Relaxed crystal structures

AlGeO3 (P-31m), relaxed in HSEsol:
{"group": "P-31m", "cell": {"a": 4.789, "c": 5.756}, "sites": [["Al", "2c", "1/3", "2/3", 0], ["Ge", "2e", 0, 0, 0.2913], ["O", "6k", 0.3441, 0, 0.1797]]}
